Relaxed surfaces of NiCo3Ge6Te6 (R-3)

Miller indices refer to the conventional cell with roughly a = 12.3 Å, c = 15.1 Å. A slab's termination, or an adsorbate's site, needn't be the most stable one. Unless it was free, the lattice is the bulk crystal's, which may come from another functional.

A (10-11) slab (6 Co, 12 Ge, 2 Ni and 12 Te atoms), relaxed in RPBE with the first 12 atoms held:
32
Lattice="8.8916 0 0 -0.0202 8.8915 0 0 0 21.867" pbc="T T F"
Co 6.628 2.208 9.339
Co 2.245 2.228 9.381
Co 2.192 6.611 9.361
Ni 6.7 6.715 9.443
Ge 2.935 4.434 9.976
Ge 0.044 6.001 10.121
Te 5.731 4.457 10.248
Te 8.867 3.045 10.278
Ge 2.85 1.463 11.53
Te 5.806 1.306 11.604
Te 3.025 7.545 11.604
Ge 5.981 7.387 11.678
Te 1.559 3.005 6.985
Te 7.569 5.904 7.11
Ge 1.427 5.717 7.342
Ge 7.658 3.158 7.447
Te 4.439 7.585 8.286
Te 1.191 8.867 8.591
Ge 4.415 1.459 8.871
Ge 7.462 0.045 9.15
Te 3.088 4.382 13.126
Te 8.821 5.756 13.157
Ge 8.774 2.831 13.283
Ge 5.878 4.405 13.414
Ni 2.154 2.081 13.687
Co 6.561 2.157 13.786
Co 2.21 6.723 13.76
Co 6.545 6.685 13.778
Ge 1.355 8.819 14.166
Ge 4.374 7.397 14.385
Te 7.539 8.848 14.674
Te 4.339 1.335 14.915

A (10-11) slab (6 Co, 12 Ge, 2 Ni and 12 Te atoms), relaxed in RPBE with the first 16 atoms held:
32
Lattice="8.8916 0 0 -0.0202 8.8915 0 0 0 21.867" pbc="T T F"
Te 1.559 3.005 5.735
Te 7.569 5.904 5.86
Ge 1.427 5.717 6.092
Ge 7.658 3.158 6.197
Te 4.439 7.585 7.036
Te 1.191 8.867 7.341
Ge 4.415 1.459 7.621
Ge 7.462 0.045 7.9
Co 2.245 2.228 8.131
Co 6.628 2.208 8.089
Co 2.192 6.611 8.111
Ni 6.7 6.715 8.193
Ge 2.935 4.434 8.726
Ge 0.044 6.001 8.871
Te 8.867 3.045 9.028
Te 5.731 4.457 8.998
Ge 2.868 1.468 10.243
Te 3.09 7.569 10.249
Te 5.801 1.336 10.414
Ge 5.975 7.385 10.425
Te 3.104 4.408 11.851
Te 8.836 5.788 11.887
Ge 8.79 2.862 12.035
Ge 5.893 4.437 12.19
Ni 2.173 2.106 12.405
Co 2.239 6.765 12.426
Co 6.557 6.716 12.529
Co 6.579 2.192 12.571
Ge 1.372 8.847 12.84
Ge 4.382 7.436 13.103
Te 7.564 8.875 13.432
Te 4.341 1.361 13.68

A (10-11) slab with H added as an adsorbate (6 Co, 12 Ge, 1 H, 2 Ni and 12 Te atoms), relaxed in RPBE with the first 16 atoms held:
33
Lattice="8.8916 0 0 -0.0202 8.8915 0 0 0 21.867" pbc="T T F"
Te 1.559 3.005 5.735
Te 7.569 5.904 5.86
Ge 1.427 5.717 6.092
Ge 7.658 3.158 6.197
Te 4.439 7.585 7.036
Te 1.191 8.867 7.341
Ge 4.415 1.459 7.621
Ge 7.462 0.045 7.9
Co 2.245 2.228 8.131
Co 6.628 2.208 8.089
Co 2.192 6.611 8.111
Ni 6.7 6.715 8.193
Ge 2.935 4.434 8.726
Ge 0.044 6.001 8.871
Te 8.867 3.045 9.028
Te 5.731 4.457 8.998
Ge 2.858 1.472 10.255
Te 3.061 7.571 10.253
Te 5.77 1.329 10.396
Ge 5.946 7.403 10.407
Te 3.1 4.409 11.847
Te 8.831 5.792 11.896
Ge 8.79 2.883 12.05
Ge 5.887 4.46 12.142
Ni 2.171 2.114 12.42
Co 2.238 6.763 12.436
Co 6.555 6.735 12.503
Co 6.596 2.255 12.589
Ge 1.375 8.854 12.868
Ge 4.381 7.469 13.085
Te 7.559 8.879 13.413
Te 4.329 1.352 13.689
H 6.924 2.906 13.894

A (10-11) slab with O added as an adsorbate (6 Co, 12 Ge, 2 Ni, 1 O and 12 Te atoms), relaxed in RPBE with the first 16 atoms held:
33
Lattice="8.8916 0 0 -0.0202 8.8915 0 0 0 21.867" pbc="T T F"
Te 4.339 1.335 5.702
Te 7.539 8.848 5.943
Ge 4.374 7.397 6.232
Ge 1.355 8.819 6.451
Co 6.561 2.157 6.831
Co 6.545 6.685 6.839
Ni 2.154 2.081 6.93
Co 2.21 6.723 6.857
Ge 5.878 4.405 7.203
Ge 8.774 2.831 7.334
Te 3.088 4.382 7.491
Te 8.821 5.756 7.46
Ge 5.981 7.387 8.939
Te 5.806 1.306 9.013
Te 3.025 7.545 9.013
Ge 2.85 1.463 9.087
Te 0.075 3.045 10.193
Te 5.786 4.451 10.265
Ge 0.027 5.969 10.339
Ge 2.998 4.417 10.603
Co 6.746 2.179 11.076
Co 2.189 6.587 11.216
Ni 6.702 6.71 11.172
Co 2.302 2.246 11.273
Ge 7.52 0.033 11.428
Ge 4.547 1.71 12.11
Te 1.245 8.857 12.068
Te 4.449 7.529 12.392
Ge 1.207 5.433 12.981
Ge 6.812 3.082 13.184
Te 7.452 5.868 13.53
O 5.156 2.537 13.747
Te 1.522 2.966 13.672

A (10-11) slab with O added as an adsorbate (6 Co, 12 Ge, 2 Ni, 1 O and 12 Te atoms), relaxed in RPBE with the first 16 atoms held:
33
Lattice="8.8916 0 0 -0.0202 8.8915 0 0 0 21.867" pbc="T T F"
Te 4.339 1.335 5.702
Te 7.539 8.848 5.943
Ge 4.374 7.397 6.232
Ge 1.355 8.819 6.451
Co 6.561 2.157 6.831
Co 6.545 6.685 6.839
Ni 2.154 2.081 6.93
Co 2.21 6.723 6.857
Ge 5.878 4.405 7.203
Ge 8.774 2.831 7.334
Te 3.088 4.382 7.491
Te 8.821 5.756 7.46
Ge 5.981 7.387 8.939
Te 5.806 1.306 9.013
Te 3.025 7.545 9.013
Ge 2.85 1.463 9.087
Te 0.005 3.033 10.3
Te 5.789 4.45 10.25
Ge 0.034 5.952 10.342
Ge 3.006 4.405 10.529
Co 6.659 2.141 11.227
Co 2.281 2.219 11.239
Co 2.214 6.59 11.196
Ni 6.718 6.684 11.155
Ge 7.515 8.879 11.403
Ge 4.395 1.391 11.882
Te 1.233 8.844 12.045
Te 4.471 7.471 12.385
Ge 1.297 5.418 12.948
O 5.603 2.289 13.022
Ge 7.387 2.814 13.5
Te 7.597 5.801 13.48
Te 1.893 3.03 13.718

A (10-11) slab with O added as an adsorbate (6 Co, 12 Ge, 2 Ni, 1 O and 12 Te atoms), relaxed in RPBE with the first 16 atoms held:
33
Lattice="8.8916 0 0 -0.0202 8.8915 0 0 0 21.867" pbc="T T F"
Te 1.559 3.005 5.735
Te 7.569 5.904 5.86
Ge 1.427 5.717 6.092
Ge 7.658 3.158 6.197
Te 4.439 7.585 7.036
Te 1.191 8.867 7.341
Ge 4.415 1.459 7.621
Ge 7.462 0.045 7.9
Co 2.245 2.228 8.131
Co 6.628 2.208 8.089
Co 2.192 6.611 8.111
Ni 6.7 6.715 8.193
Ge 2.935 4.434 8.726
Ge 0.044 6.001 8.871
Te 8.867 3.045 9.028
Te 5.731 4.457 8.998
Ge 2.861 1.462 10.24
Te 3.091 7.557 10.275
Te 5.777 1.302 10.399
Ge 6 7.352 10.438
Te 3.017 4.471 11.826
Te 8.744 5.807 11.822
Ge 8.723 2.862 12.04
Ge 5.813 4.38 12.019
Ni 2.119 2.152 12.384
Co 2.042 6.853 12.382
Co 6.51 2.181 12.549
Co 6.527 6.639 12.571
Ge 1.193 0.054 12.737
Te 7.529 0.047 13.493
Ge 3.8 7.656 13.58
Te 4.251 1.536 13.762
O 5.241 6.693 13.923

A (10-11) slab with O added as an adsorbate (6 Co, 12 Ge, 2 Ni, 1 O and 12 Te atoms), relaxed in RPBE with the first 16 atoms held:
33
Lattice="8.8916 0 0 -0.0202 8.8915 0 0 0 21.867" pbc="T T F"
Te 4.339 1.335 5.702
Te 7.539 8.848 5.943
Ge 4.374 7.397 6.232
Ge 1.355 8.819 6.451
Co 6.561 2.157 6.831
Co 6.545 6.685 6.839
Ni 2.154 2.081 6.93
Co 2.21 6.723 6.857
Ge 5.878 4.405 7.203
Ge 8.774 2.831 7.334
Te 3.088 4.382 7.491
Te 8.821 5.756 7.46
Ge 5.981 7.387 8.939
Te 5.806 1.306 9.013
Te 3.025 7.545 9.013
Ge 2.85 1.463 9.087
Te -0.005 3.029 10.218
Te 5.752 4.458 10.327
Ge -0.004 5.972 10.341
Ge 2.967 4.418 10.558
Co 2.25 2.228 11.228
Co 6.652 2.184 11.245
Co 2.178 6.596 11.189
Ni 6.686 6.725 11.164
Ge 7.495 0.031 11.489
Ge 4.422 1.459 11.745
Te 1.216 8.852 12.054
Te 4.421 7.561 12.325
Ge 1.221 5.461 12.945
Ge 7.257 2.904 13.413
Te 7.554 5.908 13.489
Te 1.562 2.972 13.647
O 6.832 2.529 14.983

A (10-11) slab (6 Co, 12 Ge, 2 Ni and 12 Te atoms), relaxed in RPBE with the first 16 atoms held:
32
Lattice="8.8916 0 0 -0.0202 8.8915 0 0 0 21.867" pbc="T T F"
Te 4.339 1.335 5.702
Te 7.539 8.848 5.943
Ge 4.374 7.397 6.232
Ge 1.355 8.819 6.451
Co 6.561 2.157 6.831
Co 6.545 6.685 6.839
Ni 2.154 2.081 6.93
Co 2.21 6.723 6.857
Ge 5.878 4.405 7.203
Ge 8.774 2.831 7.334
Te 3.088 4.382 7.491
Te 8.821 5.756 7.46
Ge 5.981 7.387 8.939
Te 5.806 1.306 9.013
Te 3.025 7.545 9.013
Ge 2.85 1.463 9.087
Te -0.007 3.054 10.247
Ge 0.001 5.984 10.338
Te 5.754 4.467 10.372
Ge 2.968 4.429 10.561
Co 2.259 2.237 11.235
Co 2.178 6.604 11.195
Ni 6.689 6.744 11.174
Co 6.67 2.222 11.284
Ge 7.481 0.065 11.484
Ge 4.442 1.489 11.744
Te 1.209 8.863 12.021
Te 4.428 7.586 12.309
Ge 1.251 5.54 12.999
Ge 7.512 3.036 13.345
Te 7.541 5.901 13.509
Te 1.548 2.987 13.628
